Relaxed structures from a DFT study of these cases:
- a 2-atom Bi cluster on bare monoclinic HfO2(-111)
- a single Bi adatom on bare monoclinic HfO2(-111)
- a 3-atom Bi cluster on bare monoclinic HfO2(-111)
- a 4-atom Bi cluster on bare monoclinic HfO2(-111)
- a 5-atom Bi cluster on bare monoclinic HfO2(-111)
- a 6-atom Bi cluster on bare monoclinic HfO2(-111)

They can include metastable forms and reference structures, such as a clean host or a free molecule. Learned potentials proposed many of the starting structures, and made any amorphous part.

A slab (Bi5Hf36O72, net moment 1 μB), relaxed in rev-vdW-DF2 with the first 36 atoms held:
113
Lattice="11.8704 0 0 -4.9449 11.0328 0 0 0 27.3" pbc="T T F"
O 7.924 3.174 2
O 2.319 6.852 2
O -3.286 10.529 2
O 10.59 0.416 2.448
O 4.985 4.093 2.448
O -0.62 7.771 2.448
O 4.385 0.5 2.553
O -1.22 4.177 2.553
O 5.045 7.855 2.553
O 8.164 0.628 2.949
Hf 9.442 2.306 2.904
O 2.559 4.306 2.949
Hf 3.837 5.984 2.904
O -3.046 7.983 2.949
Hf -1.768 9.662 2.904
O 1.771 1.988 3.136
O 8.036 5.665 3.136
O 2.431 9.343 3.136
Hf 3.79 2.556 3.16
Hf -1.815 6.234 3.16
Hf 4.451 9.911 3.16
Hf 6.25 0.095 3.445
Hf 0.579 0.316 3.425
Hf 0.645 3.772 3.445
Hf 6.844 3.994 3.425
Hf 6.91 7.45 3.445
Hf 1.239 7.671 3.425
O 5.826 2.098 3.943
O 0.221 5.776 3.943
O 6.486 9.454 3.943
O -0.571 2.208 4.154
O 5.695 5.886 4.154
O 0.09 9.564 4.154
O 8.513 3.06 4.492
O 2.908 6.738 4.492
O -2.697 10.416 4.492
O 3.733 2.903 5.141
O -1.873 6.568 5.145
O 4.392 10.258 5.145
O 6.641 0.179 5.512
O 1.033 3.864 5.51
O 7.303 7.536 5.509
O 0.886 7.616 5.748
O 0.223 0.261 5.752
O 6.489 3.941 5.752
Hf -0.124 5.697 6.047
Hf 6.141 9.38 6.042
Hf 5.488 2.024 6.058
O 4.212 0.422 6.21
O -1.4 4.105 6.217
O 4.867 7.783 6.192
Hf -0.285 2.249 6.301
Hf 5.982 5.922 6.296
Hf 0.376 9.598 6.292
Hf 8.524 3.515 6.529
Hf 2.928 7.213 6.511
Hf -2.678 10.887 6.516
O 9.648 1.666 6.601
O 4.043 5.351 6.618
O -1.57 9.02 6.591
Hf 8.363 0.085 6.785
Hf 2.77 3.747 6.772
Hf -2.837 7.429 6.769
O 1.753 1.837 7.072
O 8.026 5.506 7.082
O 2.418 9.193 7.076
O 7.22 1.916 7.312
O 1.61 5.597 7.315
O -3.998 9.266 7.313
O 4.473 2.839 7.666
O -1.08 6.559 7.682
O 5.165 10.206 7.678
O -0.251 2.752 8.325
O 6.034 6.478 8.309
O 0.386 10.046 8.328
O -2.365 10.911 8.64
O 8.844 3.57 8.685
O 3.226 7.265 8.65
O 8.016 0.004 8.889
O 2.436 3.685 8.888
O -3.172 7.354 8.872
Hf 1.394 1.782 9.379
Hf 7.688 5.441 9.357
Hf 2 5.692 9.373
Hf 2.085 9.137 9.375
Hf -3.591 9.353 9.375
Hf 7.622 2.019 9.455
O 6.419 3.823 9.458
O 0.23 0.1 9.651
Hf 4.453 3.22 9.664
Hf -1.14 6.905 9.663
O 0.882 7.479 9.696
Hf 5.138 10.562 9.651
O 5.671 1.474 9.832
O 0.095 5.155 9.902
Hf 5.067 7.157 9.906
O 6.384 8.809 9.945
Hf -0.543 10.83 9.912
Hf -1.19 3.471 9.952
O 9.596 1.516 10.191
O 3.854 5.319 10.296
O -1.736 8.961 10.3
O 3.239 1.645 10.38
O -2.338 5.389 10.388
O 3.925 9.026 10.396
O 0.354 2.6 10.844
O 6.562 6.199 10.848
O 1.014 9.974 10.851
Bi 8.19 2.937 12.585
Bi 5.687 4.558 12.958
Bi 6.551 0.456 13.204
Bi 3.962 2.029 13.293
Bi 6.029 2.613 15.416

A slab (Bi6Hf36O72), relaxed in r2SCAN+rVV10 with the first 36 atoms held:
114
Lattice="11.8704 0 0 -4.9449 11.0328 0 0 0 27.3" pbc="T T F"
O 7.924 3.174 2
O 2.319 6.852 2
O -3.286 10.529 2
O 10.59 0.416 2.448
O 4.985 4.093 2.448
O -0.62 7.771 2.448
O 4.385 0.5 2.553
O -1.22 4.177 2.553
O 5.045 7.855 2.553
O 8.164 0.628 2.949
Hf 9.442 2.306 2.904
O 2.559 4.306 2.949
Hf 3.837 5.984 2.904
O -3.046 7.983 2.949
Hf -1.768 9.662 2.904
O 1.771 1.988 3.136
O 8.036 5.665 3.136
O 2.431 9.343 3.136
Hf 3.79 2.556 3.16
Hf -1.815 6.234 3.16
Hf 4.451 9.911 3.16
Hf 6.25 0.095 3.445
Hf 0.579 0.316 3.425
Hf 0.645 3.772 3.445
Hf 6.844 3.994 3.425
Hf 6.91 7.45 3.445
Hf 1.239 7.671 3.425
O 5.826 2.098 3.943
O 0.221 5.776 3.943
O 6.486 9.454 3.943
O -0.571 2.208 4.154
O 5.695 5.886 4.154
O 0.09 9.564 4.154
O 8.513 3.06 4.492
O 2.908 6.738 4.492
O -2.697 10.416 4.492
O 3.736 2.885 5.13
O -1.872 6.577 5.132
O 4.398 10.249 5.132
O 6.635 0.181 5.499
O 1.03 3.853 5.496
O 7.297 7.535 5.502
O 0.229 0.261 5.736
O 6.494 3.939 5.731
O 0.886 7.62 5.734
Hf 5.485 2.02 6.032
Hf -0.125 5.706 6.027
Hf 6.151 9.382 6.048
O 4.211 0.43 6.209
O -1.39 4.106 6.191
O 4.881 7.783 6.209
Hf -0.289 2.238 6.272
Hf 5.977 5.916 6.27
Hf 0.374 9.601 6.279
Hf 8.54 3.538 6.492
Hf 2.933 7.216 6.494
Hf -2.676 10.875 6.511
O 9.641 1.677 6.581
O 4.03 5.347 6.558
O -1.566 9.027 6.581
Hf 8.377 0.073 6.748
Hf 2.767 3.757 6.733
Hf -2.846 7.443 6.756
O 8.025 5.518 7.047
O 2.42 9.194 7.045
O 1.76 1.829 7.052
O 7.222 1.922 7.278
O 1.611 5.598 7.269
O -3.985 9.276 7.297
O 4.522 2.899 7.636
O -1.099 6.555 7.637
O 5.164 10.242 7.643
O -0.253 2.737 8.28
O 5.99 6.343 8.287
O 0.413 10.097 8.284
O 8.822 3.582 8.615
O 3.226 7.229 8.603
O -2.39 10.929 8.658
O 8.042 0.008 8.847
O 2.426 3.685 8.816
O -3.196 7.351 8.849
Hf 1.415 1.775 9.312
Hf 7.603 2.011 9.329
Hf 7.684 5.451 9.326
Hf 2.002 5.677 9.323
Hf 2.054 9.14 9.339
Hf -3.582 9.358 9.412
O 0.191 0.118 9.566
Hf 4.468 3.242 9.603
Hf -1.129 6.889 9.602
O 0.893 7.455 9.626
Hf 5.117 10.566 9.635
O 6.493 3.796 9.66
O 5.694 1.484 9.834
O 0.101 5.133 9.848
Hf 5.049 7.143 9.844
O 6.325 8.807 9.751
Hf -1.199 3.474 9.861
Hf -0.525 10.835 9.89
O -1.601 8.89 10.094
O 9.462 1.639 10.23
O 3.861 5.282 10.232
O 3.271 1.738 10.303
O -2.343 5.35 10.334
O 3.907 9.006 10.3
O 0.313 2.565 10.785
O 6.591 6.286 10.784
O 1.005 9.967 10.783
Bi 7.887 7.96 12.57
Bi -2.855 10.839 12.568
Bi 11.165 0.847 12.987
Bi 5.125 9.051 13.252
Bi -2.818 9.267 15.08
Bi 6.286 10.366 15.673

A slab (Bi6Hf36O72), relaxed in r2SCAN+rVV10 with the first 36 atoms held:
114
Lattice="11.8704 0 0 -4.9449 11.0328 0 0 0 27.3" pbc="T T F"
O 7.924 3.174 2
O 2.319 6.852 2
O -3.286 10.529 2
O 10.59 0.416 2.448
O 4.985 4.093 2.448
O -0.62 7.771 2.448
O 4.385 0.5 2.553
O -1.22 4.177 2.553
O 5.045 7.855 2.553
O 8.164 0.628 2.949
Hf 9.442 2.306 2.904
O 2.559 4.306 2.949
Hf 3.837 5.984 2.904
O -3.046 7.983 2.949
Hf -1.768 9.662 2.904
O 1.771 1.988 3.136
O 8.036 5.665 3.136
O 2.431 9.343 3.136
Hf 3.79 2.556 3.16
Hf -1.815 6.234 3.16
Hf 4.451 9.911 3.16
Hf 6.25 0.095 3.445
Hf 0.579 0.316 3.425
Hf 0.645 3.772 3.445
Hf 6.844 3.994 3.425
Hf 6.91 7.45 3.445
Hf 1.239 7.671 3.425
O 5.826 2.098 3.943
O 0.221 5.776 3.943
O 6.486 9.454 3.943
O -0.571 2.208 4.154
O 5.695 5.886 4.154
O 0.09 9.564 4.154
O 8.513 3.06 4.492
O 2.908 6.738 4.492
O -2.697 10.416 4.492
O 3.735 2.88 5.131
O -1.868 6.582 5.13
O 4.395 10.26 5.134
O 6.642 0.18 5.504
O 1.032 3.849 5.496
O 7.296 7.54 5.502
O 0.233 0.268 5.734
O 6.489 3.936 5.733
O 0.89 7.624 5.74
Hf 5.491 2.014 6.034
Hf -0.122 5.706 6.026
Hf 6.134 9.394 6.061
O 4.212 0.429 6.203
O -1.391 4.109 6.187
O 4.875 7.781 6.193
Hf -0.295 2.241 6.272
Hf 5.977 5.923 6.265
Hf 0.382 9.608 6.285
Hf 8.534 3.541 6.481
Hf 2.934 7.216 6.497
Hf -2.67 10.87 6.497
O 9.643 1.687 6.588
O 4.031 5.344 6.557
O -1.562 9.029 6.582
Hf 2.773 3.761 6.729
Hf -2.847 7.445 6.748
Hf 8.403 0.064 6.782
O 8.019 5.525 7.026
O 1.757 1.825 7.06
O 2.427 9.196 7.06
O 7.225 1.916 7.289
O 1.607 5.59 7.269
O -3.98 9.284 7.295
O 4.514 2.885 7.641
O -1.103 6.546 7.638
O 5.163 10.234 7.651
O -0.24 2.751 8.291
O 5.988 6.37 8.278
O 0.422 10.109 8.287
O 8.819 3.615 8.589
O 3.225 7.209 8.595
O -2.387 10.949 8.652
O 2.421 3.678 8.816
O -3.204 7.356 8.839
O 8.068 0.015 8.903
Hf 1.446 1.735 9.253
Hf 7.591 2.029 9.333
Hf 7.671 5.469 9.306
Hf 1.997 5.669 9.323
Hf 2.071 9.129 9.334
Hf -3.597 9.367 9.388
O 0.192 0.13 9.552
Hf 4.458 3.243 9.608
O 6.479 3.807 9.618
Hf -1.126 6.899 9.598
O 0.889 7.454 9.604
Hf -1.261 3.507 9.815
O 6.335 8.81 9.782
Hf 5.117 10.547 9.754
O 5.687 1.494 9.87
O 0.105 5.128 9.881
Hf 5.049 7.14 9.858
Hf -0.503 10.829 9.914
O -1.614 8.896 10.062
O 9.452 1.766 10.219
O 3.86 5.271 10.232
O 3.243 1.737 10.314
O -2.346 5.352 10.309
O 3.905 8.941 10.303
O 0.306 2.551 10.817
O 6.602 6.281 10.775
O 1.022 9.95 10.78
Bi 8.033 7.886 12.634
Bi -2.517 10.671 12.62
Bi 9.767 0.164 12.814
Bi 0.336 1.781 12.89
Bi 5.812 8.881 14.365
Bi -3.196 9.355 15.183

A slab (Bi6Hf36O72), relaxed in r2SCAN+rVV10 with the first 36 atoms held:
114
Lattice="11.8704 0 0 -4.9449 11.0328 0 0 0 27.3" pbc="T T F"
O 7.924 3.174 2
O 2.319 6.852 2
O -3.286 10.529 2
O 10.59 0.416 2.448
O 4.985 4.093 2.448
O -0.62 7.771 2.448
O 4.385 0.5 2.553
O -1.22 4.177 2.553
O 5.045 7.855 2.553
O 8.164 0.628 2.949
Hf 9.442 2.306 2.904
O 2.559 4.306 2.949
Hf 3.837 5.984 2.904
O -3.046 7.983 2.949
Hf -1.768 9.662 2.904
O 1.771 1.988 3.136
O 8.036 5.665 3.136
O 2.431 9.343 3.136
Hf 3.79 2.556 3.16
Hf -1.815 6.234 3.16
Hf 4.451 9.911 3.16
Hf 6.25 0.095 3.445
Hf 0.579 0.316 3.425
Hf 0.645 3.772 3.445
Hf 6.844 3.994 3.425
Hf 6.91 7.45 3.445
Hf 1.239 7.671 3.425
O 5.826 2.098 3.943
O 0.221 5.776 3.943
O 6.486 9.454 3.943
O -0.571 2.208 4.154
O 5.695 5.886 4.154
O 0.09 9.564 4.154
O 8.513 3.06 4.492
O 2.908 6.738 4.492
O -2.697 10.416 4.492
O 3.73 2.884 5.13
O -1.874 6.579 5.13
O 4.396 10.244 5.125
O 6.632 0.177 5.5
O 1.034 3.838 5.502
O 7.301 7.536 5.501
O 0.235 0.266 5.727
O 6.494 3.944 5.73
O 0.886 7.633 5.737
Hf 5.488 2.024 6.022
Hf 6.15 9.371 6.031
Hf -0.121 5.713 6.051
O 4.218 0.426 6.22
O -1.382 4.101 6.206
O 4.874 7.787 6.198
Hf -0.287 2.236 6.269
Hf 5.987 5.927 6.278
Hf 0.368 9.607 6.317
O 9.638 1.672 6.545
Hf 8.539 3.543 6.487
Hf 2.928 7.195 6.484
Hf -2.668 10.876 6.493
O 4.046 5.348 6.559
O -1.567 9.037 6.599
Hf 8.379 0.092 6.72
Hf 2.764 3.779 6.742
Hf -2.825 7.425 6.77
O 2.428 9.188 7.046
O 1.768 1.821 7.072
O 8.03 5.513 7.053
O 7.218 1.92 7.272
O 1.633 5.608 7.252
O -3.986 9.291 7.28
O 4.519 2.882 7.62
O -1.115 6.55 7.63
O 5.176 10.264 7.617
O -0.279 2.642 8.301
O 6.02 6.417 8.276
O 0.416 10.077 8.358
O 8.854 3.529 8.582
O 3.236 7.257 8.625
O -2.373 10.946 8.674
O 8.044 0.003 8.814
O 2.395 3.678 8.819
O -3.173 7.368 8.874
Hf 2.119 9.066 9.237
Hf 1.451 1.767 9.274
Hf 7.626 1.988 9.324
Hf 7.656 5.474 9.339
Hf 2.034 5.683 9.392
Hf -3.635 9.382 9.359
O 0.859 7.462 9.481
O 0.201 0.165 9.634
Hf 4.508 3.222 9.569
O 6.528 3.764 9.62
Hf 5.117 10.594 9.585
O 0.071 5.1 9.673
Hf -1.125 6.859 9.676
O 6.312 8.845 9.723
Hf -1.245 3.492 9.815
O 5.736 1.428 9.897
Hf 5.069 7.163 9.88
O 4.066 5.182 9.966
Hf -0.564 10.89 9.977
O 9.481 1.619 10.244
O -1.675 8.942 10.169
O 3.269 1.726 10.288
O -2.364 5.277 10.29
O 3.926 9.079 10.314
O 0.397 2.727 10.834
O 6.61 6.313 10.779
O 1.095 9.842 10.839
Bi -2.829 8.893 12.332
Bi 2.764 6.287 12.447
Bi 1.071 3.957 12.653
Bi -0.664 6.749 12.945
Bi 1.294 9.124 12.884
Bi -1.138 11.012 13.199

A slab (Bi6Hf36O72), relaxed in r2SCAN+rVV10 with the first 36 atoms held:
114
Lattice="11.8704 0 0 -4.9449 11.0328 0 0 0 27.3" pbc="T T F"
O 7.924 3.174 2
O 2.319 6.852 2
O -3.286 10.529 2
O 10.59 0.416 2.448
O 4.985 4.093 2.448
O -0.62 7.771 2.448
O 4.385 0.5 2.553
O -1.22 4.177 2.553
O 5.045 7.855 2.553
O 8.164 0.628 2.949
Hf 9.442 2.306 2.904
O 2.559 4.306 2.949
Hf 3.837 5.984 2.904
O -3.046 7.983 2.949
Hf -1.768 9.662 2.904
O 1.771 1.988 3.136
O 8.036 5.665 3.136
O 2.431 9.343 3.136
Hf 3.79 2.556 3.16
Hf -1.815 6.234 3.16
Hf 4.451 9.911 3.16
Hf 6.25 0.095 3.445
Hf 0.579 0.316 3.425
Hf 0.645 3.772 3.445
Hf 6.844 3.994 3.425
Hf 6.91 7.45 3.445
Hf 1.239 7.671 3.425
O 5.826 2.098 3.943
O 0.221 5.776 3.943
O 6.486 9.454 3.943
O -0.571 2.208 4.154
O 5.695 5.886 4.154
O 0.09 9.564 4.154
O 8.513 3.06 4.492
O 2.908 6.738 4.492
O -2.697 10.416 4.492
O 3.735 2.908 5.131
O -1.871 6.577 5.124
O 4.399 10.248 5.133
O 6.642 0.176 5.498
O 1.029 3.842 5.498
O 7.297 7.54 5.496
O 0.234 0.27 5.732
O 6.493 3.941 5.735
O 0.886 7.627 5.733
Hf 5.482 2.028 6.029
Hf -0.109 5.704 6.044
Hf 6.142 9.374 6.033
O 4.213 0.433 6.171
O -1.384 4.101 6.215
O 4.868 7.788 6.197
Hf -0.293 2.242 6.278
Hf 5.98 5.928 6.27
Hf 0.38 9.598 6.278
Hf 8.539 3.531 6.491
Hf 2.921 7.198 6.516
Hf -2.664 10.895 6.479
O 9.637 1.666 6.557
O 4.054 5.351 6.584
O -1.562 9.041 6.591
Hf 8.374 0.075 6.743
Hf -2.829 7.438 6.738
Hf 2.761 3.79 6.752
O 8.026 5.513 7.041
O 1.764 1.846 7.056
O 2.429 9.184 7.058
O 1.624 5.6 7.25
O 7.22 1.915 7.282
O -3.985 9.289 7.275
O 4.502 2.868 7.637
O -1.121 6.56 7.617
O 5.195 10.252 7.65
O -0.277 2.642 8.32
O 6.033 6.462 8.268
O 0.432 10.147 8.274
O 8.863 3.542 8.601
O -2.384 10.964 8.605
O 3.231 7.232 8.663
O 8.051 0.004 8.836
O -3.161 7.377 8.836
O 2.412 3.69 8.851
Hf 1.478 1.749 9.254
Hf 7.624 1.991 9.335
Hf 7.668 5.465 9.29
Hf 2.087 9.12 9.327
Hf -3.596 9.378 9.322
O 0.826 7.494 9.424
Hf 2.023 5.692 9.451
Hf 4.495 3.224 9.596
O 6.513 3.786 9.562
Hf -1.136 6.906 9.606
Hf 5.141 10.587 9.62
O 0.245 0.145 9.688
O 0.038 5.129 9.691
Hf -1.229 3.502 9.847
O 5.732 1.475 9.905
Hf 5.091 7.152 9.88
O 6.378 8.847 9.852
Hf -0.504 10.826 9.878
O 4.049 5.207 10.085
O 9.493 1.609 10.247
O -1.735 9.013 10.197
O 3.267 1.685 10.33
O -2.367 5.329 10.264
O 3.95 9.056 10.313
O 0.416 2.668 10.812
O 6.643 6.283 10.765
O 0.986 9.901 10.778
Bi 2.145 6.113 12.525
Bi 1.217 3.331 12.768
Bi 9.052 6.164 13.04
Bi -0.266 7.781 13.138
Bi -1.518 3.613 13.963
Bi -1.206 6.181 15.532

A slab (Bi6Hf36O72), relaxed in r2SCAN+rVV10 with the first 36 atoms held:
114
Lattice="11.8704 0 0 -4.9449 11.0328 0 0 0 27.3" pbc="T T F"
O 7.924 3.174 2
O 2.319 6.852 2
O -3.286 10.529 2
O 10.59 0.416 2.448
O 4.985 4.093 2.448
O -0.62 7.771 2.448
O 4.385 0.5 2.553
O -1.22 4.177 2.553
O 5.045 7.855 2.553
O 8.164 0.628 2.949
Hf 9.442 2.306 2.904
O 2.559 4.306 2.949
Hf 3.837 5.984 2.904
O -3.046 7.983 2.949
Hf -1.768 9.662 2.904
O 1.771 1.988 3.136
O 8.036 5.665 3.136
O 2.431 9.343 3.136
Hf 3.79 2.556 3.16
Hf -1.815 6.234 3.16
Hf 4.451 9.911 3.16
Hf 6.25 0.095 3.445
Hf 0.579 0.316 3.425
Hf 0.645 3.772 3.445
Hf 6.844 3.994 3.425
Hf 6.91 7.45 3.445
Hf 1.239 7.671 3.425
O 5.826 2.098 3.943
O 0.221 5.776 3.943
O 6.486 9.454 3.943
O -0.571 2.208 4.154
O 5.695 5.886 4.154
O 0.09 9.564 4.154
O 8.513 3.06 4.492
O 2.908 6.738 4.492
O -2.697 10.416 4.492
O 3.739 2.903 5.124
O -1.865 6.576 5.13
O 4.393 10.262 5.135
O 6.639 0.167 5.501
O 1.03 3.863 5.496
O 7.3 7.537 5.497
O 0.224 0.265 5.733
O 6.49 3.946 5.737
O 0.895 7.626 5.729
Hf 5.499 2.025 6.044
Hf -0.123 5.699 6.031
Hf 6.138 9.387 6.03
O 4.218 0.424 6.194
O -1.397 4.112 6.195
O 4.872 7.785 6.169
Hf -0.289 2.252 6.277
Hf 5.985 5.922 6.279
Hf 0.369 9.6 6.272
Hf 8.526 3.52 6.514
Hf 2.942 7.212 6.482
Hf -2.674 10.895 6.489
O 9.654 1.673 6.583
O 4.048 5.355 6.606
O -1.57 9.03 6.568
Hf 2.77 3.752 6.734
Hf -2.837 7.439 6.737
Hf 8.366 0.108 6.763
O 1.753 1.84 7.039
O 8.036 5.513 7.048
O 2.429 9.193 7.061
O 7.228 1.92 7.267
O 1.62 5.611 7.273
O -3.992 9.281 7.279
O 4.464 2.84 7.622
O -1.073 6.582 7.638
O 5.162 10.222 7.647
O -0.244 2.777 8.278
O 6.049 6.494 8.27
O 0.409 10.048 8.301
O 8.848 3.565 8.647
O 3.231 7.275 8.613
O -2.349 10.912 8.599
O 2.439 3.701 8.832
O -3.16 7.374 8.828
O 8.018 0.013 8.864
Hf 1.385 1.807 9.319
O 6.41 3.834 9.322
Hf 7.694 5.446 9.309
Hf 2.009 5.694 9.323
Hf 2.145 9.106 9.262
Hf -3.59 9.358 9.332
Hf 7.635 2.037 9.455
O 0.244 0.111 9.575
Hf 4.47 3.241 9.594
Hf -1.12 6.927 9.603
Hf 5.149 10.578 9.611
O 0.909 7.495 9.661
O 5.678 1.475 9.799
O 0.109 5.176 9.843
Hf -0.574 10.88 9.818
Hf -1.19 3.493 9.892
Hf 5.106 7.148 9.878
O 6.396 8.827 9.92
O 9.64 1.522 10.104
O 3.874 5.314 10.215
O -1.718 8.991 10.243
O 3.24 1.671 10.274
O -2.308 5.417 10.288
O 3.929 9.027 10.336
O 0.355 2.619 10.774
O 6.585 6.196 10.777
O 1.02 9.953 10.791
Bi 8.098 3.247 12.322
Bi 0.863 10.151 12.969
Bi 3.797 1.331 13.166
Bi 5.377 3.901 13.264
Bi 8.215 0.685 13.772
Bi 5.844 1.764 15.391

A slab (Bi6Hf36O72), relaxed in PBEsol with the first 36 atoms held:
114
Lattice="11.8704 0 0 -4.9449 11.0328 0 0 0 27.3" pbc="T T F"
O 7.924 3.174 2
O 2.319 6.852 2
O -3.286 10.529 2
O 10.59 0.416 2.448
O 4.985 4.093 2.448
O -0.62 7.771 2.448
O 4.385 0.5 2.553
O -1.22 4.177 2.553
O 5.045 7.855 2.553
O 8.164 0.628 2.949
Hf 9.442 2.306 2.904
O 2.559 4.306 2.949
Hf 3.837 5.984 2.904
O -3.046 7.983 2.949
Hf -1.768 9.662 2.904
O 1.771 1.988 3.136
O 8.036 5.665 3.136
O 2.431 9.343 3.136
Hf 3.79 2.556 3.16
Hf -1.815 6.234 3.16
Hf 4.451 9.911 3.16
Hf 6.25 0.095 3.445
Hf 0.579 0.316 3.425
Hf 0.645 3.772 3.445
Hf 6.844 3.994 3.425
Hf 6.91 7.45 3.445
Hf 1.239 7.671 3.425
O 5.826 2.098 3.943
O 0.221 5.776 3.943
O 6.486 9.454 3.943
O -0.571 2.208 4.154
O 5.695 5.886 4.154
O 0.09 9.564 4.154
O 8.513 3.06 4.492
O 2.908 6.738 4.492
O -2.697 10.416 4.492
O 3.727 2.879 5.129
O -1.876 6.574 5.13
O 4.395 10.24 5.125
O 6.629 0.176 5.499
O 1.032 3.84 5.5
O 7.299 7.536 5.5
O 0.236 0.264 5.724
O 6.495 3.943 5.726
O 0.887 7.631 5.733
Hf 5.484 2.02 6.015
Hf -0.124 5.708 6.043
Hf 6.147 9.366 6.024
O 4.215 0.423 6.223
O -1.385 4.098 6.204
O 4.87 7.784 6.198
Hf -0.285 2.237 6.266
Hf 5.987 5.928 6.277
Hf 0.369 9.607 6.316
O 9.639 1.672 6.546
Hf 8.533 3.541 6.487
Hf 2.921 7.191 6.484
Hf -2.675 10.873 6.493
O 4.044 5.347 6.554
O -1.568 9.037 6.595
Hf 8.379 0.092 6.722
Hf 2.764 3.78 6.744
Hf -2.824 7.427 6.772
O 2.423 9.185 7.047
O 1.76 1.821 7.073
O 8.023 5.513 7.054
O 7.219 1.918 7.267
O 1.631 5.604 7.253
O -3.987 9.288 7.277
O 4.518 2.885 7.612
O -1.113 6.551 7.625
O 5.176 10.262 7.612
O -0.281 2.647 8.297
O 6.013 6.416 8.277
O 0.414 10.074 8.357
O 8.846 3.533 8.584
O 3.232 7.252 8.624
O -2.378 10.948 8.674
O 8.041 -0.001 8.81
O 2.398 3.672 8.819
O -3.176 7.363 8.869
Hf 2.116 9.058 9.236
Hf 1.447 1.763 9.273
Hf 7.625 1.986 9.317
Hf 7.65 5.469 9.334
Hf 2.037 5.679 9.394
Hf -3.634 9.38 9.357
O 0.86 7.453 9.496
O 0.198 0.16 9.633
Hf 4.504 3.215 9.561
O 6.523 3.76 9.623
Hf 5.114 10.592 9.577
O 0.072 5.097 9.683
Hf -1.131 6.854 9.668
O 6.314 8.845 9.74
Hf -1.246 3.487 9.813
O 5.732 1.428 9.889
Hf 5.065 7.161 9.883
O 4.059 5.175 9.975
Hf -0.566 10.889 9.973
O 9.478 1.614 10.232
O -1.672 8.936 10.151
O 3.27 1.719 10.288
O -2.363 5.278 10.284
O 3.925 9.077 10.302
O 0.387 2.715 10.829
O 6.608 6.307 10.775
O 1.094 9.848 10.833
Bi -2.81 8.868 12.318
Bi 2.792 6.34 12.432
Bi 1.066 4.038 12.613
Bi -0.65 6.752 12.942
Bi 1.277 9.116 12.878
Bi -1.151 10.999 13.186

A slab (Bi6Hf36O72), relaxed in rev-vdW-DF2 with the first 36 atoms held:
114
Lattice="11.8704 0 0 -4.9449 11.0328 0 0 0 27.3" pbc="T T F"
O 7.924 3.174 2
O 2.319 6.852 2
O -3.286 10.529 2
O 10.59 0.416 2.448
O 4.985 4.093 2.448
O -0.62 7.771 2.448
O 4.385 0.5 2.553
O -1.22 4.177 2.553
O 5.045 7.855 2.553
O 8.164 0.628 2.949
Hf 9.442 2.306 2.904
O 2.559 4.306 2.949
Hf 3.837 5.984 2.904
O -3.046 7.983 2.949
Hf -1.768 9.662 2.904
O 1.771 1.988 3.136
O 8.036 5.665 3.136
O 2.431 9.343 3.136
Hf 3.79 2.556 3.16
Hf -1.815 6.234 3.16
Hf 4.451 9.911 3.16
Hf 6.25 0.095 3.445
Hf 0.579 0.316 3.425
Hf 0.645 3.772 3.445
Hf 6.844 3.994 3.425
Hf 6.91 7.45 3.445
Hf 1.239 7.671 3.425
O 5.826 2.098 3.943
O 0.221 5.776 3.943
O 6.486 9.454 3.943
O -0.571 2.208 4.154
O 5.695 5.886 4.154
O 0.09 9.564 4.154
O 8.513 3.06 4.492
O 2.908 6.738 4.492
O -2.697 10.416 4.492
O 3.724 2.881 5.144
O -1.878 6.578 5.145
O 4.391 10.241 5.14
O 6.636 0.177 5.512
O 1.036 3.842 5.515
O 7.303 7.538 5.515
O 0.232 0.262 5.744
O 6.491 3.941 5.748
O 0.884 7.629 5.754
Hf 5.485 2.022 6.036
Hf 6.148 9.369 6.047
Hf -0.124 5.711 6.067
O 4.213 0.423 6.24
O -1.388 4.097 6.224
O 4.869 7.783 6.223
Hf -0.286 2.238 6.29
Hf 5.988 5.928 6.303
Hf 0.37 9.607 6.339
Hf 8.531 3.534 6.509
Hf 2.919 7.186 6.506
Hf -2.677 10.868 6.513
O 9.636 1.667 6.564
O 4.043 5.342 6.581
O -1.568 9.032 6.619
Hf 8.376 0.083 6.751
Hf 2.76 3.771 6.773
Hf -2.826 7.417 6.802
O 1.761 1.818 7.099
O 8.026 5.509 7.082
O 2.423 9.182 7.079
O 7.21 1.911 7.309
O 1.624 5.6 7.294
O -3.992 9.282 7.317
O 4.522 2.876 7.656
O -1.11 6.543 7.67
O 5.178 10.254 7.656
O -0.289 2.638 8.338
O 6.005 6.399 8.322
O 0.406 10.066 8.397
O 8.851 3.527 8.62
O 3.234 7.252 8.666
O -2.376 10.944 8.708
O 2.393 3.667 8.864
O -3.178 7.355 8.917
O 3.096 11.025 8.857
Hf 1.442 1.759 9.325
Hf 2.11 9.061 9.292
Hf 7.621 1.981 9.373
Hf 7.649 5.465 9.391
Hf 2.031 5.674 9.448
Hf -3.633 9.373 9.409
Hf 4.499 3.207 9.618
O 0.855 7.454 9.558
Hf 5.111 10.584 9.637
O 0.197 0.152 9.699
O 6.521 3.756 9.684
O 0.068 5.091 9.74
Hf -1.136 6.853 9.732
O 6.31 8.832 9.784
Hf -1.25 3.477 9.876
Hf 5.059 7.153 9.942
O 5.73 1.417 9.955
O 4.053 5.17 10.043
Hf -0.575 10.874 10.031
O -1.68 8.935 10.221
O 9.468 1.609 10.314
O 3.259 1.71 10.363
O 9.499 5.267 10.363
O 3.917 9.07 10.385
O 6.61 6.302 10.846
O 0.387 2.699 10.893
O 1.087 9.844 10.905
Bi -2.88 8.893 12.445
Bi 2.802 6.302 12.536
Bi 1.069 3.976 12.74
Bi -0.692 6.747 13.047
Bi 1.288 9.126 12.978
Bi 3.766 0.008 13.279
